Relaxed structures: P63/mmc Hf(0001) on Fm-3m Na2S(111)

9 cells of Hf(0001) on 4 of Na2S(111), with [1-210] along [10-1]; the film is strained by −4.1% and −4.1% in the plane and +1.6% along its normal. The learned potential PET-MAD placed the film on the substrate, for up to three pairs of terminations. DFT then relaxed up to 6 Å on each side of the interface, with the rest of the substrate held and the rest of the film rigid, and the same atoms of each slab alone.

The interface (Hf45Na40S20), relaxed in r2SCAN+rVV10:
105
Lattice="9.1583 0 0 -4.5791 7.9313 0 0 0 43.2" pbc="T T F"
Na 2.295 1.322 6.66
Na 6.874 1.322 6.66
Na 0.005 5.288 6.66
Na 4.584 5.288 6.66
S 0.008 2.645 7.513
S 4.587 2.645 7.513
S -2.282 6.611 7.513
S 2.297 6.611 7.513
Na 0.011 0.006 8.49
Na 4.59 0.006 8.49
Na -2.278 3.972 8.49
Na 2.301 3.972 8.49
Na -0.006 2.64 10.342
Na 4.573 2.64 10.342
Na -2.296 6.606 10.342
Na 2.284 6.606 10.342
S 0 0 11.274
S 4.579 0 11.274
S -2.29 3.966 11.274
S 2.29 3.966 11.274
Na 2.29 1.322 12.209
Na 6.869 1.322 12.209
Na 0 5.287 12.209
Na 4.579 5.287 12.209
Na 0 0 14.078
Na 4.579 0 14.078
Na -2.29 3.966 14.078
Na 2.29 3.966 14.078
S 2.29 1.322 15.013
S 6.869 1.322 15.013
S 0 5.287 15.013
S 4.579 5.287 15.013
Na 0 2.644 15.947
Na 4.579 2.644 15.947
Na -2.29 6.609 15.947
Na 2.29 6.609 15.947
Na 2.29 1.322 17.817
Na 6.869 1.322 17.817
Na 0 5.287 17.817
Na 4.579 5.287 17.817
S -0.049 2.617 18.727
S 4.625 2.617 18.727
S 2.288 6.665 18.727
S -2.291 6.61 18.814
Na 2.288 3.967 19.367
Na -2.292 4.004 19.715
Na -4.549 7.914 19.717
Na -0.035 7.914 19.715
Na -0.051 2.621 21.522
Na 4.616 2.622 21.526
Na 2.284 6.666 21.523
Na -2.295 6.613 21.778
S 2.284 3.97 21.914
S -2.297 4.022 22.674
S -4.54 7.909 22.676
S -0.052 7.911 22.674
Na 2.269 1.768 23.314
Na 0.382 5.067 23.321
Na 4.186 5.083 23.313
Na 6.869 1.323 23.673
Hf -2.3 4.757 25.217
Hf -3.887 7.533 25.23
Hf -0.69 7.547 25.216
Hf 2.301 1.928 26.467
Hf 0.525 4.986 26.479
Hf 4.061 4.976 26.466
Hf -0.762 2.204 26.583
Hf 5.376 2.186 26.589
Hf 2.29 7.492 26.583
Hf -2.276 6.605 27.73
Hf 2.3 3.962 28.767
Hf 0.812 1.299 28.957
Hf 3.778 1.293 28.953
Hf 6.88 1.317 29.027
Hf -0.749 4.009 28.979
Hf 5.351 4.018 28.953
Hf 0.734 6.579 28.979
Hf 3.862 6.583 28.956
Hf -0.745 2.196 31.523
Hf 2.308 2.196 31.523
Hf 5.36 2.196 31.523
Hf -2.272 4.839 31.523
Hf 0.781 4.839 31.523
Hf 3.834 4.839 31.523
Hf -3.798 7.483 31.523
Hf -0.745 7.483 31.523
Hf 2.308 7.483 31.523
Hf 0.782 1.311 34.119
Hf 3.835 1.311 34.119
Hf 6.888 1.311 34.119
Hf -0.744 3.954 34.119
Hf 2.309 3.954 34.119
Hf 5.362 3.954 34.119
Hf -2.27 6.598 34.119
Hf 0.782 6.598 34.119
Hf 3.835 6.598 34.119
Hf -0.746 2.19 36.599
Hf 2.307 2.19 36.599
Hf 5.359 2.19 36.599
Hf -2.272 4.833 36.599
Hf 0.78 4.833 36.599
Hf 3.833 4.833 36.599
Hf -3.799 7.477 36.599
Hf -0.746 7.477 36.599
Hf 2.307 7.477 36.599

The strained slab of P63/mmc Hf(0001) alone (Hf45), relaxed in r2SCAN+rVV10:
45
Lattice="9.1583 0 0 -4.5791 7.9313 0 0 0 24" pbc="T T F"
Hf -0.729 2.187 6.93
Hf 2.324 2.187 6.927
Hf 5.377 2.187 6.927
Hf -2.255 4.83 6.926
Hf 0.798 4.83 6.928
Hf 3.85 4.83 6.93
Hf -3.781 7.474 6.928
Hf -0.729 7.474 6.929
Hf 2.324 7.474 6.927
Hf 0.791 1.311 9.354
Hf 3.843 1.311 9.354
Hf 6.896 1.31 9.354
Hf -0.736 3.955 9.354
Hf 2.316 3.954 9.354
Hf 5.37 3.954 9.354
Hf -2.263 6.598 9.354
Hf 0.791 6.598 9.354
Hf 3.843 6.599 9.354
Hf -0.755 2.205 12
Hf 2.298 2.205 12
Hf 5.351 2.205 12
Hf -2.281 4.849 12
Hf 0.772 4.849 12
Hf 3.824 4.849 12
Hf -3.808 7.492 12
Hf -0.755 7.492 12
Hf 2.298 7.492 12
Hf 0.773 1.32 14.596
Hf 3.826 1.32 14.596
Hf 6.878 1.32 14.596
Hf -0.754 3.964 14.596
Hf 2.299 3.964 14.596
Hf 5.352 3.964 14.596
Hf -2.28 6.607 14.596
Hf 0.773 6.607 14.596
Hf 3.825 6.607 14.596
Hf -0.756 2.199 17.076
Hf 2.297 2.199 17.076
Hf 5.35 2.199 17.076
Hf -2.282 4.843 17.076
Hf 0.771 4.843 17.076
Hf 3.823 4.843 17.076
Hf -3.808 7.486 17.076
Hf -0.756 7.486 17.076
Hf 2.297 7.486 17.076
